Relaxed structures: Pnnm NiSb2(010) on I4/mmm Mn3Ga(001)

3 cells of NiSb2(010) on 4 of Mn3Ga(001), with [001] along [100]; the film is strained by −1.2% and −2.0% in the plane and +1.4% along its normal. The learned potential PET-MAD placed the film on the substrate, for up to three pairs of terminations. DFT then relaxed up to 6 Å on each side of the interface, with the rest of the substrate held and the rest of the film rigid, and the same atoms of each slab alone.

The interface (16 Ga, 48 Mn, 12 Ni and 24 Sb atoms), relaxed in r2SCAN+rVV10:
100
Lattice="3.8025 0 0 0 15.21 0 0 0 40.32" pbc="T T F"
Mn 0 0 7.128
Ga 1.901 1.901 7.128
Mn 0 3.802 7.128
Ga 1.901 5.704 7.128
Mn 0 7.605 7.128
Ga 1.901 9.506 7.128
Mn 0 11.408 7.128
Ga 1.901 13.309 7.128
Mn 1.901 0 8.948
Mn 0 1.901 8.948
Mn 1.901 3.802 8.948
Mn 0 5.704 8.948
Mn 1.901 7.605 8.948
Mn 0 9.506 8.948
Mn 1.901 11.408 8.948
Mn 0 13.309 8.948
Ga 0 0 10.768
Mn 1.901 1.901 10.768
Ga 0 3.802 10.768
Mn 1.901 5.704 10.768
Ga 0 7.605 10.768
Mn 1.901 9.506 10.768
Ga 0 11.408 10.768
Mn 1.901 13.309 10.768
Mn 1.901 0 12.588
Mn 0 1.901 12.588
Mn 1.901 3.802 12.588
Mn 0 5.704 12.588
Mn 1.901 7.605 12.588
Mn 0 9.506 12.588
Mn 1.901 11.408 12.588
Mn 0 13.309 12.588
Mn 0 0 14.407
Ga 1.901 1.901 14.407
Mn 0 3.802 14.407
Ga 1.901 5.704 14.407
Mn 0 7.605 14.407
Ga 1.901 9.506 14.407
Mn 0 11.408 14.407
Ga 1.901 13.309 14.407
Mn 1.901 0.031 16.206
Mn 0 1.924 16.211
Mn 1.901 3.804 16.221
Mn 0 5.679 16.216
Mn 1.901 7.568 16.209
Mn 0 9.476 16.185
Mn 1.901 11.405 16.178
Mn 0 13.332 16.19
Mn 1.902 9.46 17.947
Ga 0.001 11.403 17.898
Ga 0.001 0.043 17.988
Ga 0.001 7.544 17.997
Mn 1.902 13.336 17.955
Mn 1.902 1.93 18.061
Ga 0.001 3.807 18.05
Mn 1.902 5.668 18.096
Mn 0.001 9.486 19.747
Mn 1.902 11.383 19.713
Mn 0.001 13.322 19.759
Mn 1.902 0.017 19.927
Mn 1.902 7.553 19.891
Mn 0.001 1.92 19.956
Mn 1.902 3.797 19.985
Mn 0.001 5.654 20.084
Ni 1.903 13.215 21.396
Ni 1.903 9.54 21.485
Sb 0.002 11.407 21.815
Ni 0.002 3.679 21.976
Sb 0.002 7.842 21.963
Sb 1.903 1.951 22.096
Sb 0.001 14.728 22.22
Sb 1.903 5.389 22.311
Sb 1.905 10.283 23.987
Sb 0.004 3.118 24.672
Sb 0.005 13.33 24.973
Sb 0.005 8.162 25.058
Ni 1.906 1.921 25.883
Ni 1.906 11.947 25.902
Ni 1.906 6.819 26.026
Sb 0.005 5.301 26.646
Sb 0.004 0.448 26.689
Sb 0.005 10.519 26.841
Sb 1.906 2.959 28.159
Sb 1.906 8.029 28.159
Sb 1.906 13.099 28.159
Ni 0.004 4.385 29.055
Ni 0.004 9.455 29.055
Ni 0.004 14.525 29.055
Sb 1.906 0.729 29.925
Sb 1.906 5.799 29.925
Sb 1.906 10.869 29.925
Sb 0.006 3.434 31.514
Sb 0.006 8.504 31.514
Sb 0.006 13.574 31.514
Ni 1.905 1.873 32.072
Ni 1.905 6.943 32.072
Ni 1.905 12.013 32.072
Sb 0.002 0.697 33.226
Sb 0.002 5.767 33.226
Sb 0.002 10.837 33.226

The strained slab of Pnnm NiSb2(010) alone (12 Ni and 24 Sb atoms), relaxed in r2SCAN+rVV10:
36
Lattice="3.8025 0 0 0 15.21 0 0 0 25.6" pbc="T T F"
Sb 1.904 3.202 7.036
Sb 1.904 8.272 7.036
Sb 1.904 13.342 7.036
Ni 0.003 4.401 8.163
Ni 0.003 9.471 8.163
Ni 0.003 14.541 8.163
Sb 1.904 0.873 8.768
Sb 1.904 5.943 8.768
Sb 1.904 11.013 8.768
Sb 0.003 3.203 10.302
Sb 0.003 8.273 10.302
Sb 0.003 13.343 10.302
Ni 1.904 1.808 11.231
Ni 1.904 6.878 11.231
Ni 1.904 11.948 11.231
Sb 0.003 0.37 12.115
Sb 0.003 5.44 12.115
Sb 0.003 10.51 12.115
Sb 1.905 2.916 13.485
Sb 1.905 7.986 13.485
Sb 1.905 13.056 13.485
Ni 0.003 4.342 14.381
Ni 0.003 9.412 14.381
Ni 0.003 14.482 14.381
Sb 1.904 0.686 15.251
Sb 1.904 5.756 15.251
Sb 1.904 10.826 15.251
Sb 0.005 3.392 16.84
Sb 0.005 8.462 16.84
Sb 0.005 13.532 16.84
Ni 1.903 1.83 17.398
Ni 1.903 6.9 17.398
Ni 1.903 11.97 17.398
Sb 0.001 0.655 18.553
Sb 0.001 5.725 18.553
Sb 0.001 10.795 18.553
